Relaxed structures: Immm CsO(011) on I-42d CuGaSe2(110)

6 cells of CsO(011) on 3 of CuGaSe2(110), with [11-1] along [001]; the film is strained by +3.3% and +0.4% in the plane and −1.6% along its normal. The learned potential PET-MAD placed the film on the substrate, for up to three pairs of terminations. DFT then relaxed up to 6 Å on each side of the interface, with the rest of the substrate held and the rest of the film rigid, and the same atoms of each slab alone.

The interface (48 Cs, 36 Cu, 36 Ga, 48 O and 72 Se atoms), relaxed in r2SCAN+rVV10:
240
Lattice="-8.9742 6.4309 0 -2.4254 -12.8617 0 0 0 56" pbc="T T F"
Se -5.826 -10.389 6.92
Se -8.009 -3.958 6.92
Se -1.218 -3.958 6.92
Se -10.363 -7.161 7.261
Se -3.572 -7.161 7.261
Se -5.755 -0.73 7.261
Ga -8.323 -6.043 7.84
Ga -1.532 -6.043 7.84
Ga -3.715 0.388 7.84
Cu -3.919 -9.452 7.865
Cu -6.102 -3.021 7.865
Cu -8.285 3.41 7.865
Cu -8.9 -3.403 9.062
Cu -2.108 -3.403 9.062
Cu -4.291 3.028 9.062
Se -2.328 -10.439 9.274
Se -6.91 -7.34 9.27
Ga -4.676 -6.427 9.259
Se -4.511 -4.008 9.274
Se -9.093 -0.909 9.27
Se -2.302 -0.909 9.27
Ga -6.859 0.004 9.259
Ga -0.067 0.004 9.259
Se -6.694 2.423 9.274
Ga -3.493 -9.636 11.23
Se -10.288 -7.215 11.249
Se -3.497 -7.215 11.249
Cu -8.011 -6.438 11.215
Cu -1.22 -6.438 11.215
Se -7.962 -4.03 11.205
Se -1.171 -4.03 11.205
Ga -5.675 -3.205 11.23
Se -5.68 -0.784 11.249
Cu -3.403 -0.008 11.215
Se -3.354 2.401 11.205
Ga -7.858 3.226 11.23
Se -2.404 -10.463 13.224
Se -6.873 -7.222 13.193
Cu -4.608 -6.431 13.208
Se -4.587 -4.032 13.224
Ga -9.095 -3.215 13.208
Ga -2.304 -3.215 13.208
Se -9.056 -0.791 13.193
Se -2.265 -0.791 13.193
Cu -6.791 0 13.208
Cu 0 0 13.208
Se -6.77 2.399 13.224
Ga -4.487 3.215 13.208
Se -5.782 -10.438 15.201
Cu -3.517 -9.646 15.186
Se -3.495 -7.247 15.171
Ga -8.004 -6.431 15.186
Ga -1.213 -6.431 15.186
Se -7.965 -4.007 15.201
Se -1.173 -4.007 15.201
Cu -5.7 -3.215 15.186
Se -5.678 -0.816 15.171
Ga -3.396 0 15.186
Cu -7.883 3.215 15.186
Se -7.861 5.615 15.171
Se -2.386 -10.438 17.149
Se -4.569 -4.007 17.149
Se -6.752 2.424 17.149
Se -6.891 -7.247 17.179
Ga -4.608 -6.431 17.164
Cu -9.095 -3.215 17.164
Cu -2.304 -3.215 17.164
Se -9.074 -0.816 17.179
Se -2.283 -0.816 17.179
Ga -6.791 0 17.164
Ga 0 0 17.164
Cu -4.487 3.215 17.164
Ga -3.517 -9.646 19.142
Cu -8.004 -6.431 19.142
Cu -1.213 -6.431 19.142
Se -7.982 -4.032 19.127
Se -1.191 -4.032 19.127
Ga -5.7 -3.215 19.142
Cu -3.396 0 19.142
Se -3.374 2.399 19.127
Ga -7.883 3.215 19.142
Se -10.269 -7.222 19.157
Se -3.478 -7.222 19.157
Se -5.661 -0.791 19.157
Se -2.404 -10.463 21.135
Se -6.873 -7.222 21.105
Cu -4.608 -6.431 21.12
Se -4.587 -4.032 21.135
Ga -9.095 -3.215 21.12
Ga -2.304 -3.215 21.12
Se -9.056 -0.791 21.105
Se -2.265 -0.791 21.105
Cu -6.791 0 21.12
Cu 0 0 21.12
Se -6.77 2.399 21.135
Ga -4.487 3.215 21.12
Se -5.782 -10.438 23.113
Cu -3.517 -9.646 23.098
Se -3.495 -7.247 23.082
Ga -8.004 -6.431 23.098
Ga -1.213 -6.431 23.098
Se -7.965 -4.007 23.113
Se -1.173 -4.007 23.113
Cu -5.7 -3.215 23.098
Se -5.678 -0.816 23.082
Ga -3.396 0 23.098
Cu -7.883 3.215 23.098
Se -7.861 5.615 23.082
Se -2.39 -10.418 25.052
Se -6.851 -7.256 25.084
Ga -11.377 -6.403 25.063
Ga -4.571 -6.404 25.071
Se -4.58 -3.989 25.057
Cu -9.081 -3.243 25.129
Se -9.04 -0.828 25.096
Se -2.244 -0.842 25.082
Ga -6.767 0.026 25.066
Se -6.766 2.443 25.059
Cu -2.291 -3.264 25.17
Cu -4.482 3.189 25.171
Ga -3.599 -9.684 27.044
Se -3.416 -7.248 27.038
Se -5.628 -0.82 27.036
Se -7.843 5.613 27.047
Se -7.999 -4.204 27.051
Se -1.19 -4.232 27.085
Ga -5.787 -3.265 27.058
Se -3.357 2.194 27.054
Ga -7.976 3.168 27.061
Cu -7.863 -6.737 27.227
Cu -9.958 -0.328 27.297
Cu -3.193 -0.32 27.253
Ga -7.336 -9.114 28.073
Ga -2.736 -2.665 28.117
Ga -9.461 -2.698 28.231
Cu -4.93 -6.177 28.479
Cu -0.431 0.226 28.462
Cu -7.152 0.253 28.465
Se -2.43 -10.355 29.038
Se -4.62 -3.909 29.06
Se -6.794 2.517 29.058
Se -6.822 -7.178 29.342
Se -2.287 -0.746 29.45
Se -8.985 -0.74 29.463
Cs -5.432 -0.719 31.913
Cs -1.035 -3.863 31.964
Cs -2.669 -12.46 32.227
Cs -7.243 -9.286 32.225
Cs -2.05 -8.189 32.207
Cs -6.468 -4.934 32.176
O -4.194 -3.197 32.916
O -8.761 0.045 32.897
O -5.022 -7.48 33.005
O -9.466 -4.24 33.002
O -3.347 1.075 32.973
O -7.83 4.292 32.986
O -5.178 -2.965 33.982
O -9.715 0.265 33.982
O -4.359 1.223 34.024
O -8.838 4.464 34.036
O -5.991 -7.285 34.08
O -10.431 -4.055 34.093
Cs -8.123 -2.237 34.546
Cs -4.487 -9.834 34.624
Cs -8.944 -6.603 34.627
Cs -3.657 -5.484 34.576
Cs -2.849 -1.278 34.575
Cs -7.358 1.923 34.567
Cs -6.128 -7.318 37.032
Cs -10.615 -4.103 37.032
Cs -5.319 -3.031 37.032
Cs -9.806 0.185 37.032
Cs -4.511 1.257 37.032
Cs -8.998 4.472 37.032
O -4.688 -9.849 37.623
O -9.175 -6.634 37.623
O -3.879 -5.562 37.623
O -8.367 -2.346 37.623
O -3.071 -1.275 37.623
O -7.558 1.941 37.623
O -5.62 -9.666 38.793
O -10.107 -6.45 38.793
O -4.812 -5.379 38.793
O -9.299 -2.163 38.793
O -4.003 -1.091 38.793
O -8.49 2.124 38.793
Cs -3.368 -7.904 39.384
Cs -7.855 -4.689 39.384
Cs -2.559 -3.617 39.384
Cs -7.047 -0.401 39.384
Cs -1.751 0.671 39.384
Cs -6.238 3.886 39.384
Cs -5.76 -9.631 41.813
Cs -10.247 -6.415 41.813
Cs -4.952 -5.343 41.813
Cs -9.439 -2.128 41.813
Cs -4.143 -1.056 41.813
Cs -8.63 2.159 41.813
O -3.512 -7.875 42.404
O -7.999 -4.659 42.404
O -2.704 -3.587 42.404
O -7.191 -0.372 42.404
O -1.895 0.7 42.404
O -6.382 3.915 42.404
O -4.444 -7.691 43.574
O -8.931 -4.476 43.574
O -3.636 -3.404 43.574
O -8.123 -0.189 43.574
O -2.827 0.883 43.574
O -7.314 4.099 43.574
Cs -3.001 -10.217 44.165
Cs -7.488 -7.001 44.165
Cs -2.192 -5.929 44.165
Cs -6.679 -2.714 44.165
Cs -1.384 -1.642 44.165
Cs -5.871 1.573 44.165
Cs -4.634 -7.668 46.614
Cs -9.121 -4.453 46.614
Cs -3.825 -3.381 46.614
Cs -8.313 -0.165 46.614
Cs -3.017 0.907 46.614
Cs -7.504 4.122 46.614
O -3.139 -10.184 47.217
O -7.626 -6.968 47.217
O -2.33 -5.896 47.217
O -6.817 -2.681 47.217
O -1.522 -1.609 47.217
O -6.009 1.606 47.217
O -4.134 -9.994 48.333
O -8.621 -6.779 48.333
O -3.326 -5.707 48.333
O -7.813 -2.492 48.333
O -2.517 -1.42 48.333
O -7.004 1.796 48.333
Cs -2.744 -12.508 49.025
Cs -7.231 -9.293 49.025
Cs -1.935 -8.221 49.025
Cs -6.422 -5.005 49.025
Cs -1.127 -3.933 49.025
Cs -5.614 -0.718 49.025

The strained slab of Immm CsO(011) alone (48 Cs and 48 O atoms), relaxed in r2SCAN+rVV10:
96
Lattice="-8.9742 6.4309 0 -2.4254 -12.8617 0 0 0 30.24" pbc="T T F"
Cs -2.7 -12.478 6.748
Cs -7.193 -9.266 6.748
Cs -1.893 -8.19 6.745
Cs -6.384 -4.977 6.744
Cs -1.083 -3.901 6.747
Cs -5.573 -0.689 6.745
O -4.963 -7.494 7.401
O -9.446 -4.274 7.403
O -4.154 -3.206 7.401
O -8.639 0.014 7.402
O -3.342 1.08 7.405
O -7.825 4.299 7.408
O -5.967 -7.297 8.496
O -10.451 -4.077 8.497
O -5.159 -3.009 8.495
O -9.644 0.21 8.496
O -4.348 1.276 8.498
O -8.832 4.496 8.5
Cs -4.469 -9.824 9.132
Cs -8.954 -6.605 9.135
Cs -3.662 -5.538 9.13
Cs -8.147 -2.318 9.133
Cs -2.853 -1.252 9.132
Cs -7.338 1.965 9.135
Cs -6.122 -7.328 11.556
Cs -10.609 -4.113 11.556
Cs -5.314 -3.041 11.556
Cs -9.801 0.175 11.556
Cs -4.505 1.246 11.556
Cs -8.992 4.462 11.556
O -4.683 -9.859 12.147
O -9.17 -6.644 12.147
O -3.874 -5.572 12.147
O -8.361 -2.357 12.147
O -3.066 -1.285 12.147
O -7.553 1.931 12.147
O -5.615 -9.676 13.317
O -10.102 -6.461 13.317
O -4.806 -5.389 13.317
O -9.293 -2.173 13.317
O -3.998 -1.102 13.317
O -8.485 2.114 13.317
Cs -3.363 -7.914 13.908
Cs -7.85 -4.699 13.908
Cs -2.554 -3.627 13.908
Cs -7.041 -0.411 13.908
Cs -1.746 0.66 13.908
Cs -6.233 3.876 13.908
Cs -5.755 -9.641 16.337
Cs -10.242 -6.425 16.337
Cs -4.946 -5.354 16.337
Cs -9.434 -2.138 16.337
Cs -4.138 -1.066 16.337
Cs -8.625 2.149 16.337
O -3.507 -7.885 16.928
O -7.994 -4.669 16.928
O -2.698 -3.597 16.928
O -7.185 -0.382 16.928
O -1.89 0.69 16.928
O -6.377 3.905 16.928
O -4.439 -7.702 18.098
O -8.926 -4.486 18.098
O -3.63 -3.414 18.098
O -8.117 -0.199 18.098
O -2.822 0.873 18.098
O -7.309 4.088 18.098
Cs -2.995 -10.227 18.689
Cs -7.482 -7.011 18.689
Cs -2.187 -5.939 18.689
Cs -6.674 -2.724 18.689
Cs -1.378 -1.652 18.689
Cs -5.865 1.563 18.689
Cs -4.629 -7.678 21.137
Cs -9.116 -4.463 21.137
Cs -3.82 -3.391 21.137
Cs -8.307 -0.175 21.137
Cs -3.012 0.896 21.137
Cs -7.499 4.112 21.137
O -3.133 -10.194 21.741
O -7.62 -6.978 21.741
O -2.325 -5.907 21.741
O -6.812 -2.691 21.741
O -1.516 -1.619 21.741
O -6.004 1.596 21.741
O -4.129 -10.005 22.857
O -8.616 -6.789 22.857
O -3.32 -5.717 22.857
O -7.807 -2.502 22.857
O -2.512 -1.43 22.857
O -6.999 1.785 22.857
Cs -2.738 -12.518 23.549
Cs -7.225 -9.303 23.549
Cs -1.93 -8.231 23.549
Cs -6.417 -5.015 23.549
Cs -1.121 -3.944 23.549
Cs -5.608 -0.728 23.549
